Relaxed point defects in Y5Si3 (P63/mcm)

Each is one defect in a periodic cell, named by the atoms that it adds and removes. Nearby atoms may have rearranged, and its site needn't be the most stable one. Unless it was free, the lattice is the bulk crystal's, which may come from another functional.

One interstitial He atom (HeSi6Y10), relaxed in r2SCAN with the lattice free:
17
Lattice="0.0001 0.0002 -6.3479 -4.2695 -7.395 0.0005 -4.2696 7.3951 -0.0003" pbc="T T T"
Si -2.662 -4.435 -4.821
Si -6.932 -2.691 -4.821
Si -3.286 0.135 -4.822
Y -5.414 -5.32 -4.702
Y -1.144 -1.806 -4.702
Y -6.323 0.135 -4.702
Y -4.294 -2.33 -3.229
Y -4.293 2.599 -3.229
Y -3.175 -5.324 -1.755
Y -7.445 -1.802 -1.755
Y -2.26 0.134 -1.755
Si -5.928 -4.43 -1.656
Si -1.658 -2.696 -1.656
Si -5.294 0.135 -1.656
He -4.293 -7.26 -0.434
Y -4.293 -2.331 -0.066
Y -4.294 2.6 -0.067
